Relaxed structures from a DFT study of CH3NCCH2 adsorbed on Si-terminated MnP-type RhSi(011) (axes b < a < c)

They can include metastable forms and reference structures, such as a clean host or a free molecule. Learned potentials proposed many of the starting structures, and made any amorphous part.

A slab (C3H5NRh48Si48), relaxed in rev-vdW-DF2 with the first 48 atoms held:
105
Lattice="13.2151 0 0 -5.5688 11.9845 0 0 0 25" pbc="T T F"
Si 12.645 1.027 6
Si 5.431 1.414 6
Si 7.949 4.023 6
Si 0.735 4.41 6
Si 3.253 7.019 6
Si 9.255 7.406 6
Si -1.443 10.016 6
Si 4.559 10.403 6
Rh 10.353 0.718 6.726
Rh 1.421 2.201 6.726
Rh 5.657 3.714 6.726
Rh 9.94 5.197 6.726
Rh 0.961 6.71 6.726
Rh 5.244 8.194 6.726
Rh -3.735 9.707 6.726
Rh 0.548 11.19 6.726
Rh 3.475 0.243 6.992
Rh 7.711 1.756 6.992
Rh -1.221 3.239 6.992
Rh 3.015 4.752 6.992
Rh 7.298 6.235 6.992
Rh -1.681 7.748 6.992
Rh 2.602 9.231 6.992
Rh 6.838 10.744 6.992
Si 3.701 2.543 7.718
Si 9.702 2.93 7.718
Si -0.995 5.539 7.718
Si 5.006 5.926 7.718
Si 7.524 8.535 7.718
Si 0.31 8.922 7.718
Si 2.828 11.531 7.718
Si -4.386 11.918 7.718
Si 0.161 2.173 8.795
Si 6.162 2.559 8.795
Si 8.68 5.169 8.795
Si 1.466 5.556 8.795
Si 3.984 8.165 8.795
Si -3.23 8.552 8.795
Si -0.712 11.161 8.795
Si 5.289 11.548 8.795
Rh 6.848 0.35 9.521
Rh 11.084 1.863 9.521
Rh 2.152 3.346 9.521
Rh 6.388 4.859 9.521
Rh -2.544 6.343 9.521
Rh 1.692 7.856 9.521
Rh 5.975 9.339 9.521
Rh -3.004 10.852 9.521
Rh 4.224 1.395 9.732
Rh -0.454 4.397 9.693
Rh 3.744 5.918 9.735
Rh 8.049 7.385 9.731
Rh -0.951 8.91 9.729
Rh 3.35 10.387 9.737
Rh 7.565 11.911 9.734
Rh 8.455 2.957 9.772
Si 10.492 4.095 10.415
Si 9.127 0.705 10.498
Si 1.928 1.081 10.475
Si 4.416 3.704 10.478
Si -0.271 6.697 10.489
Si 5.755 7.074 10.48
Si 8.249 9.697 10.478
Si 1.055 10.068 10.486
Si 5.604 0.439 11.668
Si 11.663 0.797 11.71
Si 0.907 3.453 11.653
Si 6.949 3.747 11.664
Si 9.466 6.409 11.692
Si 2.295 6.78 11.672
Si 4.733 9.449 11.666
Si -2.386 9.762 11.661
Rh -1.398 3.152 12.126
Rh 7.684 1.529 12.235
Rh -1.689 7.554 12.249
Rh 3.301 0.155 12.256
Rh 3 4.569 12.263
Rh 7.133 6.134 12.251
Rh 2.432 9.148 12.263
Rh 6.828 10.562 12.262
Rh 9.161 4.056 12.424
Rh 0.697 1.156 12.485
Rh 4.986 2.619 12.495
Rh 0.303 5.613 12.499
Rh 4.534 7.151 12.495
Rh 8.833 8.61 12.489
Rh -0.168 10.139 12.499
Rh 4.136 11.622 12.529
Si 2.685 2.333 13.041
Si 5.22 4.937 13.044
Si 6.536 8.32 13.02
Si -4.16 10.923 13.031
Si 0.521 7.919 13.06
Si 1.82 11.324 13.077
Si 9.907 1.93 13.212
Si -1.974 5.291 13.199
C 9.669 4.008 14.435
N 9.909 2.759 14.849
H 9.686 6.101 14.935
C 10.287 5.185 14.986
H -2.337 5.101 15.908
H 11.65 2.562 16.043
C 10.559 2.413 16.111
H 10.361 1.355 16.325
H 10.159 3.027 16.929

A slab (C3H5NRh48Si48), relaxed in rev-vdW-DF2 with the first 48 atoms held:
105
Lattice="13.2151 0 0 -5.5688 11.9845 0 0 0 25" pbc="T T F"
Si 12.645 1.027 6
Si 5.431 1.414 6
Si 7.949 4.023 6
Si 0.735 4.41 6
Si 3.253 7.019 6
Si 9.255 7.406 6
Si -1.443 10.016 6
Si 4.559 10.403 6
Rh 10.353 0.718 6.726
Rh 1.421 2.201 6.726
Rh 5.657 3.714 6.726
Rh 9.94 5.197 6.726
Rh 0.961 6.71 6.726
Rh 5.244 8.194 6.726
Rh -3.735 9.707 6.726
Rh 0.548 11.19 6.726
Rh 3.475 0.243 6.992
Rh 7.711 1.756 6.992
Rh -1.221 3.239 6.992
Rh 3.015 4.752 6.992
Rh 7.298 6.235 6.992
Rh -1.681 7.748 6.992
Rh 2.602 9.231 6.992
Rh 6.838 10.744 6.992
Si 3.701 2.543 7.718
Si 9.702 2.93 7.718
Si -0.995 5.539 7.718
Si 5.006 5.926 7.718
Si 7.524 8.535 7.718
Si 0.31 8.922 7.718
Si 2.828 11.531 7.718
Si -4.386 11.918 7.718
Si 0.161 2.173 8.795
Si 6.162 2.559 8.795
Si 8.68 5.169 8.795
Si 1.466 5.556 8.795
Si 3.984 8.165 8.795
Si -3.23 8.552 8.795
Si -0.712 11.161 8.795
Si 5.289 11.548 8.795
Rh 6.848 0.35 9.521
Rh 11.084 1.863 9.521
Rh 2.152 3.346 9.521
Rh 6.388 4.859 9.521
Rh -2.544 6.343 9.521
Rh 1.692 7.856 9.521
Rh 5.975 9.339 9.521
Rh -3.004 10.852 9.521
Rh 4.224 1.388 9.72
Rh 8.44 2.921 9.73
Rh -0.471 4.391 9.733
Rh 8.05 7.385 9.729
Rh -0.951 8.909 9.731
Rh 3.349 10.383 9.733
Rh 7.571 11.911 9.737
Rh 3.739 5.912 9.756
Si 4.439 3.71 10.442
Si 9.121 0.709 10.479
Si 1.94 1.079 10.472
Si 10.444 4.081 10.477
Si -0.269 6.698 10.478
Si 5.78 7.064 10.452
Si 8.253 9.694 10.487
Si 1.059 10.065 10.484
Si 2.295 6.793 11.643
Si 5.607 0.435 11.658
Si 11.691 0.78 11.66
Si 0.931 3.421 11.667
Si 6.973 3.804 11.698
Si 9.428 6.452 11.666
Si 4.747 9.461 11.669
Si -2.385 9.768 11.667
Rh -1.384 3.156 12.249
Rh 3.3 0.148 12.252
Rh 7.697 1.58 12.25
Rh 2.986 4.567 12.294
Rh 7.128 6.145 12.263
Rh -1.678 7.559 12.265
Rh 2.448 9.151 12.271
Rh 6.837 10.559 12.27
Rh 5.004 2.618 12.382
Rh 4.529 7.143 12.401
Rh 0.703 1.146 12.464
Rh 9.226 4.16 12.496
Rh 0.326 5.623 12.494
Rh 8.839 8.626 12.505
Rh -0.154 10.143 12.506
Rh 4.133 11.631 12.504
Si 9.928 1.952 13.033
Si -1.983 5.327 13.032
Si 0.546 7.933 13.046
Si 6.523 8.312 13.04
Si 1.836 11.33 13.043
Si -4.148 10.928 13.063
Si 2.704 2.284 13.159
Si 5.247 4.944 13.245
C 3.18 4.332 14.326
N 2.785 3.135 14.767
C 4.207 5.133 14.979
H 4.02 6.217 14.982
H 4.598 4.777 15.943
C 3.051 2.601 16.1
H 4.098 2.269 16.195
H 2.393 1.738 16.262
H 2.842 3.362 16.864

A slab (C3H5NRh48Si48), relaxed in rev-vdW-DF2 with the first 48 atoms held:
105
Lattice="13.2151 0 0 -5.5688 11.9845 0 0 0 25" pbc="T T F"
Si 12.645 1.027 6
Si 5.431 1.414 6
Si 7.949 4.023 6
Si 0.735 4.41 6
Si 3.253 7.019 6
Si 9.255 7.406 6
Si -1.443 10.016 6
Si 4.559 10.403 6
Rh 10.353 0.718 6.726
Rh 1.421 2.201 6.726
Rh 5.657 3.714 6.726
Rh 9.94 5.197 6.726
Rh 0.961 6.71 6.726
Rh 5.244 8.194 6.726
Rh -3.735 9.707 6.726
Rh 0.548 11.19 6.726
Rh 3.475 0.243 6.992
Rh 7.711 1.756 6.992
Rh -1.221 3.239 6.992
Rh 3.015 4.752 6.992
Rh 7.298 6.235 6.992
Rh -1.681 7.748 6.992
Rh 2.602 9.231 6.992
Rh 6.838 10.744 6.992
Si 3.701 2.543 7.718
Si 9.702 2.93 7.718
Si -0.995 5.539 7.718
Si 5.006 5.926 7.718
Si 7.524 8.535 7.718
Si 0.31 8.922 7.718
Si 2.828 11.531 7.718
Si -4.386 11.918 7.718
Si 0.161 2.173 8.795
Si 6.162 2.559 8.795
Si 8.68 5.169 8.795
Si 1.466 5.556 8.795
Si 3.984 8.165 8.795
Si -3.23 8.552 8.795
Si -0.712 11.161 8.795
Si 5.289 11.548 8.795
Rh 6.848 0.35 9.521
Rh 11.084 1.863 9.521
Rh 2.152 3.346 9.521
Rh 6.388 4.859 9.521
Rh -2.544 6.343 9.521
Rh 1.692 7.856 9.521
Rh 5.975 9.339 9.521
Rh -3.004 10.852 9.521
Rh 4.223 1.388 9.725
Rh 8.443 2.922 9.735
Rh 8.046 7.383 9.733
Rh -0.947 8.912 9.73
Rh 3.348 10.384 9.74
Rh 7.568 11.909 9.732
Rh -0.463 4.411 9.768
Rh 3.745 5.907 9.76
Si 9.118 0.711 10.482
Si 1.947 1.073 10.471
Si 4.435 3.692 10.467
Si 10.451 4.075 10.497
Si -0.26 6.699 10.503
Si 5.764 7.074 10.473
Si 8.254 9.694 10.481
Si 1.056 10.073 10.486
Si 0.919 3.398 11.623
Si 2.31 6.816 11.625
Si 5.597 0.469 11.664
Si 11.68 0.786 11.655
Si 6.996 3.789 11.669
Si 9.441 6.439 11.67
Si 4.736 9.455 11.667
Si -2.387 9.777 11.666
Rh 3.297 0.157 12.283
Rh 7.696 1.587 12.261
Rh -1.386 3.146 12.29
Rh 2.933 4.599 12.308
Rh 7.134 6.148 12.267
Rh -1.675 7.554 12.251
Rh 2.437 9.16 12.291
Rh 6.833 10.557 12.26
Rh 0.691 1.132 12.431
Rh 4.966 2.64 12.478
Rh 9.234 4.16 12.511
Rh 4.534 7.149 12.476
Rh 8.839 8.618 12.497
Rh -0.163 10.163 12.504
Rh 4.129 11.631 12.502
Rh 0.35 5.595 12.631
Si 0.521 7.962 13.001
Si 6.529 8.328 13.033
Si 1.828 11.344 13.045
Si 9.932 1.945 13.06
Si 5.233 4.926 13.052
Si -1.968 5.326 13.072
Si -4.155 10.928 13.06
Si 2.69 2.292 13.211
C 2.112 4.454 14.197
N 2.138 3.192 14.666
C 1.37 5.528 14.736
H 1.877 6.497 14.765
H 0.707 5.343 15.589
H 0.34 2.796 15.714
C 1.432 2.753 15.865
H 1.717 1.714 16.079
H 1.705 3.383 16.724

A slab (C3H5NRh48Si48), relaxed in rev-vdW-DF2 with the first 48 atoms held:
105
Lattice="13.2151 0 0 -5.5688 11.9845 0 0 0 25" pbc="T T F"
Si 12.645 1.027 6
Si 5.431 1.414 6
Si 7.949 4.023 6
Si 0.735 4.41 6
Si 3.253 7.019 6
Si 9.255 7.406 6
Si -1.443 10.016 6
Si 4.559 10.403 6
Rh 10.353 0.718 6.726
Rh 1.421 2.201 6.726
Rh 5.657 3.714 6.726
Rh 9.94 5.197 6.726
Rh 0.961 6.71 6.726
Rh 5.244 8.194 6.726
Rh -3.735 9.707 6.726
Rh 0.548 11.19 6.726
Rh 3.475 0.243 6.992
Rh 7.711 1.756 6.992
Rh -1.221 3.239 6.992
Rh 3.015 4.752 6.992
Rh 7.298 6.235 6.992
Rh -1.681 7.748 6.992
Rh 2.602 9.231 6.992
Rh 6.838 10.744 6.992
Si 3.701 2.543 7.718
Si 9.702 2.93 7.718
Si -0.995 5.539 7.718
Si 5.006 5.926 7.718
Si 7.524 8.535 7.718
Si 0.31 8.922 7.718
Si 2.828 11.531 7.718
Si -4.386 11.918 7.718
Si 0.161 2.173 8.795
Si 6.162 2.559 8.795
Si 8.68 5.169 8.795
Si 1.466 5.556 8.795
Si 3.984 8.165 8.795
Si -3.23 8.552 8.795
Si -0.712 11.161 8.795
Si 5.289 11.548 8.795
Rh 6.848 0.35 9.521
Rh 11.084 1.863 9.521
Rh 2.152 3.346 9.521
Rh 6.388 4.859 9.521
Rh -2.544 6.343 9.521
Rh 1.692 7.856 9.521
Rh 5.975 9.339 9.521
Rh -3.004 10.852 9.521
Rh 4.227 1.393 9.731
Rh 8.441 2.918 9.732
Rh -0.474 4.391 9.733
Rh 3.748 5.918 9.735
Rh 8.044 7.376 9.716
Rh -0.951 8.913 9.73
Rh 3.352 10.383 9.733
Rh 7.562 11.906 9.752
Si 8.259 9.701 10.438
Si 9.122 0.707 10.475
Si 1.956 1.071 10.457
Si 4.43 3.704 10.486
Si 10.451 4.072 10.484
Si -0.272 6.702 10.478
Si 5.765 7.072 10.484
Si 1.052 10.073 10.478
Si 11.685 0.801 11.646
Si 5.606 0.459 11.666
Si 0.926 3.474 11.667
Si 7.008 3.781 11.67
Si 9.426 6.42 11.656
Si 2.303 6.773 11.661
Si 4.762 9.405 11.667
Si -2.422 9.79 11.696
Rh -1.701 7.569 12.247
Rh 3.307 0.16 12.273
Rh 7.712 1.566 12.263
Rh -1.374 3.158 12.267
Rh 3.013 4.567 12.271
Rh 7.122 6.138 12.268
Rh 2.441 9.147 12.251
Rh 6.808 10.565 12.285
Rh 0.704 1.158 12.413
Rh 8.808 8.587 12.373
Rh 5.014 2.633 12.501
Rh 9.239 4.145 12.508
Rh 0.308 5.64 12.503
Rh 4.527 7.139 12.469
Rh -0.169 10.15 12.498
Rh 4.144 11.611 12.487
Si 9.937 1.935 13.047
Si 2.698 2.322 13.046
Si -1.988 5.336 13.045
Si 0.535 7.944 13.03
Si 1.838 11.318 13.031
Si 5.243 4.932 13.063
Si 6.531 8.28 13.229
Si -4.154 10.947 13.154
C 7.018 10.315 14.324
N 8.222 10.687 14.773
H 5.11 9.464 14.864
C 6.193 9.308 14.951
H 6.495 8.9 15.924
H -4.112 9.318 16.133
C -4.463 10.363 16.094
H -3.612 11.025 16.297
H 7.985 10.515 16.865

A slab (C3H5NRh48Si48), relaxed in rev-vdW-DF2 with the first 48 atoms held:
105
Lattice="13.2151 0 0 -5.5688 11.9845 0 0 0 25" pbc="T T F"
Si 12.645 1.027 6
Si 5.431 1.414 6
Si 7.949 4.023 6
Si 0.735 4.41 6
Si 3.253 7.019 6
Si 9.255 7.406 6
Si -1.443 10.016 6
Si 4.559 10.403 6
Rh 10.353 0.718 6.726
Rh 1.421 2.201 6.726
Rh 5.657 3.714 6.726
Rh 9.94 5.197 6.726
Rh 0.961 6.71 6.726
Rh 5.244 8.194 6.726
Rh -3.735 9.707 6.726
Rh 0.548 11.19 6.726
Rh 3.475 0.243 6.992
Rh 7.711 1.756 6.992
Rh -1.221 3.239 6.992
Rh 3.015 4.752 6.992
Rh 7.298 6.235 6.992
Rh -1.681 7.748 6.992
Rh 2.602 9.231 6.992
Rh 6.838 10.744 6.992
Si 3.701 2.543 7.718
Si 9.702 2.93 7.718
Si -0.995 5.539 7.718
Si 5.006 5.926 7.718
Si 7.524 8.535 7.718
Si 0.31 8.922 7.718
Si 2.828 11.531 7.718
Si -4.386 11.918 7.718
Si 0.161 2.173 8.795
Si 6.162 2.559 8.795
Si 8.68 5.169 8.795
Si 1.466 5.556 8.795
Si 3.984 8.165 8.795
Si -3.23 8.552 8.795
Si -0.712 11.161 8.795
Si 5.289 11.548 8.795
Rh 6.848 0.35 9.521
Rh 11.084 1.863 9.521
Rh 2.152 3.346 9.521
Rh 6.388 4.859 9.521
Rh -2.544 6.343 9.521
Rh 1.692 7.856 9.521
Rh 5.975 9.339 9.521
Rh -3.004 10.852 9.521
Rh -0.47 4.388 9.733
Rh 3.745 5.93 9.721
Rh 8.045 7.389 9.725
Rh -0.946 8.918 9.739
Rh 3.351 10.388 9.733
Rh 7.573 11.909 9.738
Rh 4.243 1.424 9.779
Rh 8.434 2.897 9.801
Si 4.421 3.751 10.439
Si 9.12 0.696 10.514
Si 1.939 1.071 10.509
Si 10.466 4.079 10.474
Si -0.266 6.698 10.479
Si 5.754 7.08 10.489
Si 8.252 9.695 10.485
Si 1.069 10.052 10.469
Si 5.619 0.385 11.627
Si 6.996 3.819 11.628
Si 11.715 0.795 11.664
Si 0.941 3.44 11.669
Si 9.439 6.457 11.657
Si 2.327 6.747 11.664
Si 4.755 9.442 11.67
Si -2.387 9.786 11.672
Rh 3.045 4.537 12.243
Rh 7.143 6.16 12.233
Rh 2.461 9.114 12.246
Rh 3.314 0.139 12.323
Rh -1.367 3.161 12.264
Rh -1.675 7.567 12.264
Rh 6.831 10.566 12.269
Rh 5.015 2.523 12.427
Rh 0.723 1.165 12.521
Rh 7.632 1.604 12.519
Rh 9.237 4.155 12.476
Rh 0.324 5.611 12.49
Rh 4.544 7.131 12.51
Rh 8.831 8.623 12.5
Rh -0.141 10.118 12.501
Rh 4.134 11.639 12.526
Si -1.989 5.337 13.031
Si 0.561 7.904 13.043
Si 1.868 11.254 13.007
Si 9.964 1.961 13.054
Si 2.724 2.344 13.1
Si 6.534 8.311 13.063
Si -4.154 10.92 13.06
Si 5.24 4.947 13.19
C 5.906 2.808 14.222
C 6.785 1.756 14.63
N 5.873 4.066 14.656
H 6.279 0.802 14.818
H 7.558 1.985 15.375
H 7.739 4.595 15.503
C 6.669 4.568 15.774
H 6.343 5.59 16.008
H 6.53 3.931 16.659
